Relaxed structures: P-3m1 BaMg2As2(10-11) on R3c Ag3AsSe3(11-20)

3 cells of BaMg2As2(10-11) on 2 of Ag3AsSe3(11-20), with [11-2-3] along [1-102]; the film is strained by +1.5% and −3.4% in the plane and +0.5% along its normal. The learned potential PET-MAD placed the film on the substrate, for up to three pairs of terminations. DFT then relaxed up to 6 Å on each side of the interface, with the rest of the substrate held and the rest of the film rigid, and the same atoms of each slab alone.

The interface (48 Ag, 58 As, 21 Ba, 42 Mg and 48 Se atoms), relaxed in r2SCAN+rVV10:
217
Lattice="-3.6656 7.9337 0 -10.662 -7.9337 0 0 0 60.48" pbc="T T F"
Se -11.739 0.184 7.452
Se -4.575 0.184 7.452
Se -6.647 -3.923 8.025
Se -3.149 4.01 8.025
Ag -6.621 -1.271 8.142
Ag -3.123 6.663 8.142
Ag -9.949 -6.432 8.457
Ag -6.451 1.502 8.457
Se -9.053 -1.186 9.381
Se -1.889 -1.186 9.381
Ag -8.769 -4.113 9.518
As -10.52 0.775 9.451
As -3.356 0.775 9.451
Ag -5.271 3.82 9.518
As -12.357 -3.222 9.771
As -5.193 -3.222 9.771
Se -10.981 -5.174 10.345
Se -7.483 2.76 10.345
Ag -7.121 -0.28 10.886
Ag -3.623 7.654 10.886
Se -11.77 0.07 11.468
Se -4.606 0.07 11.468
Se -6.732 -3.594 11.617
Se -3.233 4.34 11.617
Ag -9.405 -2.084 11.808
Ag -5.907 5.85 11.808
Ag -8.799 -5.563 12.414
Ag -5.301 2.37 12.414
Ag -9.19 2.389 12.929
Ag -2.026 2.389 12.929
Ag -12.638 -2.407 13.45
Ag -5.475 -2.407 13.45
Se -8.058 0.176 13.519
Se -0.894 0.176 13.519
Se -10.104 -3.66 13.706
Se -6.606 4.274 13.706
Ag -10.501 -0.191 14.246
Ag -3.337 -0.191 14.246
Se -7.069 -4.998 15.247
Se -3.571 2.936 15.247
As -10.254 -7.009 15.434
As -8.505 -3.042 15.434
As -6.756 0.924 15.434
As -5.007 4.891 15.434
Se -12.484 -1.031 15.621
Se -5.32 -1.031 15.621
Ag -12.25 -4.158 16.622
Ag -8.752 3.776 16.622
Se -8.355 0.307 17.161
Se -1.191 0.307 17.161
Se -9.807 -3.791 17.349
Se -6.309 4.143 17.349
Ag -10.889 1.56 17.418
Ag -3.725 1.56 17.418
Ag -10.939 -1.577 17.939
Ag -3.775 -1.577 17.939
Ag -7.357 -1.577 18.606
Ag -3.858 6.356 18.606
Ag -10.806 -6.374 19.127
Ag -7.307 1.56 19.127
Se -6.225 -3.791 19.196
Se -2.727 4.143 19.196
Se -11.937 0.307 19.383
Se -4.773 0.307 19.383
Ag -8.668 -4.158 19.923
Ag -5.17 3.776 19.923
Se -8.902 -1.031 20.924
Se -1.738 -1.031 20.924
As -12.087 -3.042 21.111
As -4.923 -3.042 21.111
As -10.338 0.924 21.111
As -3.174 0.924 21.111
Se -10.651 -4.998 21.298
Se -7.153 2.936 21.298
Ag -14.083 -0.191 22.298
Ag -6.919 -0.191 22.298
Se -6.522 -3.66 22.838
Se -3.024 4.274 22.838
Se -11.64 0.176 23.025
Se -4.476 0.176 23.025
Ag -9.056 -2.407 23.095
Ag -5.558 5.526 23.095
Ag -9.106 -5.544 23.616
Ag -5.608 2.389 23.616
Ag -9.408 2.448 24.508
Ag -2.436 2.353 24.481
Se -1.075 0.165 24.81
Ag -12.678 -2.473 24.852
Ag -5.583 -2.305 24.878
Se -8.128 0.232 24.903
Se -6.727 4.268 24.909
Se -10.164 -3.674 24.972
Ag -10.548 -0.392 25.48
Ag -3.405 -0.3 25.848
As -10.252 -6.917 26.513
As -8.605 -2.957 26.678
As -5.196 4.805 26.689
Se -7.212 -4.949 26.849
As -6.877 0.973 26.851
Se -3.874 2.725 26.898
Se -12.598 -0.998 26.974
Se -5.463 -1.009 27.191
Ag -12.312 -4.181 27.426
Se -6.938 4.247 28.263
Ag -10.429 -0.464 28.361
Se -10.183 -3.295 28.485
Se -0.928 0.608 28.476
Ag -2.906 -1.047 28.705
Ag -8.471 -5.89 28.929
Ag -6.013 -3.9 28.872
Se -8.112 0.467 28.936
Ag -4.662 2.702 29.358
Mg -13.777 -0.643 30.478
Mg -9.961 1.8 30.689
Mg -6.595 4.622 30.813
Ba -5.507 -0.411 31.097
Ba -1.702 2.268 31.25
As -8.983 -6.344 31.364
As -5.497 -3.682 31.368
Ba -8.869 -3.053 31.409
As -2.034 -0.959 31.355
As -12.25 -2.485 31.655
As -5.046 2.732 31.843
As -8.66 0.042 32.033
Mg -11.237 -0.267 32.636
Mg -4.054 5.148 32.574
Mg -7.66 2.374 32.668
Mg -9.399 -5.932 34.033
Mg -5.889 -3.263 34.029
Mg -2.363 -0.628 33.978
As -1.321 1.684 34.733
As -8.449 -3.607 34.772
As -4.909 -0.954 34.759
Ba -11.778 -3.053 34.96
Ba -4.625 2.228 35.013
Ba -8.193 -0.417 35.092
As -8.003 2.832 35.244
As -4.464 5.463 35.212
As -11.575 0.163 35.262
Mg -14.138 -0.145 36.016
Mg -10.584 2.499 36.016
Mg -7.03 5.144 36.016
Mg -8.733 -3.277 37.465
Mg -5.179 -0.632 37.465
Mg -1.625 2.012 37.465
As -11.314 -3.596 38.269
As -7.76 -0.951 38.269
As -4.206 1.694 38.269
Ba -11.093 -0.386 38.478
Ba -7.539 2.258 38.478
Ba -3.985 4.903 38.478
As -7.207 -5.112 38.688
As -3.653 -2.467 38.688
As -0.099 0.177 38.688
Mg -9.787 -5.432 39.494
Mg -6.233 -2.787 39.494
Mg -2.679 -0.143 39.494
Mg -11.601 -3.274 40.944
Mg -8.047 -0.63 40.944
Mg -4.493 2.015 40.944
As -10.628 -0.948 41.748
As -7.074 1.696 41.748
As -3.52 4.341 41.748
Ba -13.961 -0.383 41.957
Ba -10.407 2.261 41.957
Ba -6.853 4.906 41.957
As -10.075 -5.109 42.166
As -6.521 -2.464 42.166
As -2.967 0.18 42.166
Mg -9.1 -2.784 42.973
Mg -5.546 -0.14 42.973
Mg -1.992 2.505 42.973
Mg -10.915 -0.627 44.422
Mg -7.361 2.018 44.422
Mg -3.807 4.662 44.422
As -13.496 -0.945 45.227
As -9.942 1.699 45.227
As -6.388 4.344 45.227
Ba -9.609 -5.67 45.435
Ba -6.055 -3.025 45.435
Ba -2.501 -0.381 45.435
As -9.389 -2.462 45.645
As -5.835 0.183 45.645
As -2.281 2.827 45.645
Mg -11.968 -2.782 46.452
Mg -8.414 -0.137 46.452
Mg -4.86 2.507 46.452
Mg -13.783 -0.624 47.901
Mg -10.229 2.021 47.901
Mg -6.675 4.665 47.901
As -9.137 -6.229 48.652
As -5.583 -3.585 48.652
As -2.029 -0.94 48.652
Ba -8.924 -3.009 48.892
Ba -5.37 -0.365 48.892
Ba -1.816 2.28 48.892
As -12.257 -2.449 49.172
As -8.703 0.195 49.172
As -5.148 2.84 49.172
Mg -11.292 -0.113 49.945
Mg -7.738 2.532 49.945
Mg -4.184 5.177 49.945
Mg -9.48 -5.824 51.266
Mg -5.926 -3.18 51.266
Mg -2.372 -0.535 51.266
As -8.476 -3.534 52.119
As -4.922 -0.89 52.119
As -1.368 1.755 52.119
Ba -11.777 -3.025 52.481
Ba -8.223 -0.38 52.481
Ba -4.669 2.264 52.481
As -11.61 0.208 52.618
As -8.056 2.853 52.618
As -4.502 5.498 52.618
Mg -14.176 -0.109 53.031
Mg -10.622 2.536 53.031
Mg -7.068 5.18 53.031

The strained slab of P-3m1 BaMg2As2(10-11) alone (42 As, 21 Ba and 42 Mg atoms), relaxed in r2SCAN+rVV10:
105
Lattice="-3.6656 7.9337 0 -10.662 -7.9337 0 0 0 35.84" pbc="T T F"
Mg -13.744 -0.675 6.864
Mg -10.19 1.969 6.864
Mg -6.636 4.614 6.865
As -9.094 -6.278 7.257
As -5.54 -3.634 7.257
As -1.986 -0.989 7.257
Ba -8.917 -3.057 7.409
Ba -5.363 -0.412 7.406
Ba -1.809 2.232 7.407
As -12.218 -2.543 7.742
As -8.664 0.101 7.741
As -5.11 2.746 7.742
Mg -11.216 -0.248 8.598
Mg -7.663 2.396 8.598
Mg -4.109 5.041 8.598
Mg -9.412 -5.955 9.933
Mg -5.858 -3.31 9.933
Mg -2.304 -0.666 9.933
As -8.443 -3.62 10.712
As -4.889 -0.975 10.712
As -1.335 1.669 10.712
Ba -11.771 -3.064 10.984
Ba -8.216 -0.42 10.984
Ba -4.662 2.225 10.984
As -11.563 0.157 11.217
As -8.009 2.802 11.217
As -4.455 5.446 11.217
Mg -14.136 -0.158 11.979
Mg -10.582 2.486 11.979
Mg -7.028 5.131 11.979
Mg -8.731 -3.29 13.428
Mg -5.177 -0.645 13.428
Mg -1.623 1.999 13.428
As -11.312 -3.608 14.233
As -7.758 -0.964 14.233
As -4.204 1.681 14.233
Ba -11.091 -0.399 14.442
Ba -7.537 2.246 14.442
Ba -3.983 4.89 14.442
As -7.205 -5.125 14.651
As -3.651 -2.48 14.651
As -0.097 0.165 14.651
Mg -9.784 -5.444 15.458
Mg -6.23 -2.8 15.458
Mg -2.676 -0.155 15.458
Mg -11.599 -3.287 16.907
Mg -8.045 -0.642 16.907
Mg -4.491 2.002 16.907
As -10.625 -0.961 17.712
As -7.072 1.684 17.712
As -3.518 4.328 17.712
Ba -13.958 -0.396 17.92
Ba -10.404 2.248 17.92
Ba -6.85 4.893 17.92
As -10.073 -5.122 18.13
As -6.519 -2.477 18.13
As -2.965 0.167 18.13
Mg -9.098 -2.797 18.937
Mg -5.544 -0.153 18.937
Mg -1.99 2.492 18.937
Mg -10.912 -0.64 20.386
Mg -7.358 2.005 20.386
Mg -3.804 4.65 20.386
As -13.493 -0.958 21.19
As -9.939 1.686 21.19
As -6.385 4.331 21.19
Ba -9.606 -5.682 21.399
Ba -6.052 -3.038 21.399
Ba -2.498 -0.393 21.399
As -9.386 -2.475 21.609
As -5.833 0.17 21.609
As -2.279 2.815 21.609
Mg -11.966 -2.794 22.415
Mg -8.412 -0.15 22.415
Mg -4.858 2.495 22.415
Mg -13.78 -0.637 23.864
Mg -10.226 2.008 23.864
Mg -6.672 4.652 23.864
As -9.134 -6.242 24.615
As -5.58 -3.598 24.615
As -2.026 -0.953 24.615
Ba -8.922 -3.022 24.855
Ba -5.368 -0.377 24.855
Ba -1.814 2.267 24.855
As -12.254 -2.462 25.136
As -8.7 0.182 25.136
As -5.146 2.827 25.136
Mg -11.289 -0.125 25.909
Mg -7.735 2.519 25.909
Mg -4.181 5.164 25.909
Mg -9.478 -5.837 27.229
Mg -5.924 -3.192 27.229
Mg -2.37 -0.548 27.229
As -8.473 -3.547 28.082
As -4.919 -0.903 28.082
As -1.365 1.742 28.082
Ba -11.775 -3.038 28.445
Ba -8.221 -0.393 28.445
Ba -4.667 2.251 28.445
As -11.608 0.196 28.582
As -8.054 2.84 28.582
As -4.5 5.485 28.582
Mg -14.174 -0.122 28.995
Mg -10.62 2.523 28.995
Mg -7.066 5.167 28.995
